Relaxed surfaces of CaAl2Si2O8 (P-3c1)

Miller indices refer to the conventional cell with roughly a = 5.2 Å, c = 15.0 Å. A slab's termination, or an adsorbate's site, needn't be the most stable one. Unless it was free, the lattice is the bulk crystal's, which may come from another functional.

A (0001) slab (8 Al, 4 Ca, 32 O and 8 Si atoms), relaxed in r2SCAN:
52
Lattice="5.1107 0 0 0 8.8519 0 0 0 29.7451" pbc="T T F"
Ca 5.059 0.211 8.165
O 3.903 2.231 8.812
O 1.282 1.847 8.871
O 0.519 4.57 8.905
O 3.492 6.118 8.917
O 2.966 8.773 8.909
O 0.777 7.186 8.984
Si 2.7 1.428 9.511
Al 0.164 3.038 9.549
Si 4.97 5.897 9.5
Al 2.418 7.244 9.624
O 2.663 1.475 11.086
O 5.021 5.921 11.099
O 0.075 2.937 11.254
O 2.468 7.388 11.318
Al 2.591 1.467 12.793
Si 0.037 2.959 12.839
Al 5.078 5.913 12.795
Si 2.518 7.369 12.901
O 0.967 1.742 13.432
O 3.628 2.75 13.423
O 0.601 4.38 13.427
O 3.451 6.144 13.463
O 0.995 7.188 13.481
O 3.142 8.78 13.464
Ca 0.003 0.02 14.885
Ca 2.552 4.406 14.86
O 1.954 0.046 16.318
O 4.038 1.676 16.322
O 1.588 2.684 16.313
O 4.524 4.498 16.281
O 1.561 6.09 16.264
O 4.215 7.134 16.282
Si 0.037 5.909 16.844
Si 2.518 1.467 16.906
Al 2.588 7.365 16.95
Al 5.075 2.959 16.952
O 0.087 5.89 18.427
O 2.48 1.489 18.491
O 2.645 7.357 18.646
O 5.003 2.951 18.659
Al 0.137 6.033 20.122
Al 2.391 1.388 20.196
Si 4.966 2.998 20.234
Si 2.696 7.381 20.245
O 4.7 4.505 20.836
O 1.778 6.092 20.761
O 4.174 7.16 20.828
O 2.036 8.708 20.84
O 3.763 2.195 20.933
O 1.274 2.579 20.874
Ca 2.607 4.215 21.58

A (0001) slab (4 Al, 2 Ca, 16 O and 4 Si atoms), relaxed in r2SCAN with the first 12 atoms held:
26
Lattice="5.1107 0 0 -2.5553 4.426 0 0 0 28.3223" pbc="T T F"
O 0 2.951 11.287
Al 2.555 1.475 12.797
Si 0 2.951 12.871
O 0.93 1.73 13.45
O -1.522 2.756 13.45
O 0.593 4.366 13.45
Ca 0 0 14.873
O 1.963 0.06 16.295
O 4.078 1.67 16.295
O 1.626 2.696 16.295
Si 2.555 1.475 16.874
Al 0 2.951 16.948
Ca 0 0 7.661
O 3.127 0.054 8.891
O 1.038 1.691 8.891
O 3.5 2.681 8.891
Si 2.555 1.475 9.503
Al 0 2.951 9.609
O 2.555 1.475 11.067
O 2.555 1.475 18.438
O 0 2.951 18.628
Al 2.555 1.475 20.168
Si 0 2.951 20.24
O -1.062 1.934 20.847
O 1.412 2.539 20.847
O -0.349 4.379 20.847

A (0001) slab (4 Al, 2 Ca, 16 O and 4 Si atoms), relaxed in r2SCAN with the first 12 atoms held:
26
Lattice="5.1107 0 0 -2.5553 4.426 0 0 0 28.3223" pbc="T T F"
O 0 2.951 11.287
Al 2.555 1.475 12.797
Si 0 2.951 12.871
O 0.93 1.73 13.45
O -1.522 2.756 13.45
O 0.593 4.366 13.45
Ca 0 0 14.873
O 1.963 0.06 16.295
O 4.078 1.67 16.295
O 1.626 2.696 16.295
Si 2.555 1.475 16.874
Al 0 2.951 16.948
Ca 0 0 7.664
O 3.126 0.054 8.89
O 1.038 1.692 8.89
O 3.501 2.681 8.89
Si 2.555 1.475 9.502
Al 0 2.951 9.609
O 2.555 1.475 11.066
O 2.555 1.475 18.439
O 0 2.951 18.627
Al 2.555 1.475 20.197
Si 0 2.951 20.255
O -0.938 1.745 20.737
O 1.513 2.741 20.737
O -0.575 4.365 20.737

A (10-12) slab (12 Al, 6 Ca, 48 O and 12 Si atoms), relaxed in r2SCAN:
78
Lattice="5.1107 0 0 0 17.181 0 0 0 25.7625" pbc="T T F"
O 4.063 0.081 7.656
O 3.603 8.671 7.656
O 2.395 2.832 8.044
O 0.161 11.423 8.044
Al 2.916 1.249 8.332
Al 4.75 9.84 8.332
O 1.69 5.374 8.552
O 0.865 13.964 8.552
O 1.574 0.176 8.773
O 0.981 8.767 8.773
Si 5.079 0.146 8.923
Si 2.587 8.736 8.923
Si 2.335 4.054 9.122
Ca 4.979 6.387 9.107
Si 0.22 12.644 9.122
Ca 2.687 14.978 9.107
O 4.418 1.567 9.534
O 3.248 10.158 9.534
O 3.881 4.303 9.716
O 3.785 12.893 9.716
O 3.049 7.536 9.906
O 4.617 16.126 9.906
Al 4.902 3.052 10.418
O 1.492 3.472 10.449
Al 2.764 11.643 10.418
O 1.063 12.063 10.449
O 0.817 6.585 11.379
O 1.739 15.176 11.379
Al 2.434 7.274 11.509
Al 0.121 15.865 11.509
O 4.521 2.795 12.131
O 3.145 11.386 12.131
O 0.126 0.232 12.231
O 2.43 8.822 12.231
O 3.486 6.078 12.293
O 4.18 14.668 12.293
Si 5.021 6.459 12.732
Si 2.645 15.049 12.732
Ca 2.555 4.03 12.881
Ca 0 12.62 12.881
Si 0.09 1.601 13.031
Si 2.466 10.191 13.031
O 1.624 1.982 13.469
O 4.985 7.828 13.532
O 0.931 10.572 13.469
O 2.681 16.418 13.532
O 0.59 5.265 13.632
O 1.966 13.855 13.632
Al 2.676 0.785 14.253
Al 4.99 9.376 14.253
O 4.294 1.474 14.383
O 3.372 10.065 14.383
O 3.618 4.587 15.313
Al 0.209 5.007 15.345
O 4.048 13.178 15.313
Al 2.346 13.598 15.345
O 2.061 0.524 15.857
O 0.494 9.114 15.857
O 1.229 3.757 16.046
O 1.326 12.347 16.046
O 0.693 6.492 16.228
O 1.862 15.083 16.228
Si 2.776 4.006 16.641
Si 4.89 12.596 16.641
Ca 0.132 1.672 16.656
Ca 2.424 10.263 16.656
Si 0.032 7.914 16.84
Si 2.524 16.504 16.84
O 3.537 7.884 16.989
O 4.129 16.474 16.989
O 3.42 2.686 17.211
O 4.245 11.276 17.211
Al 2.195 6.81 17.43
Al 0.361 15.401 17.43
O 2.716 5.227 17.719
O 4.95 13.818 17.719
O 1.047 7.979 18.107
O 1.508 16.57 18.107
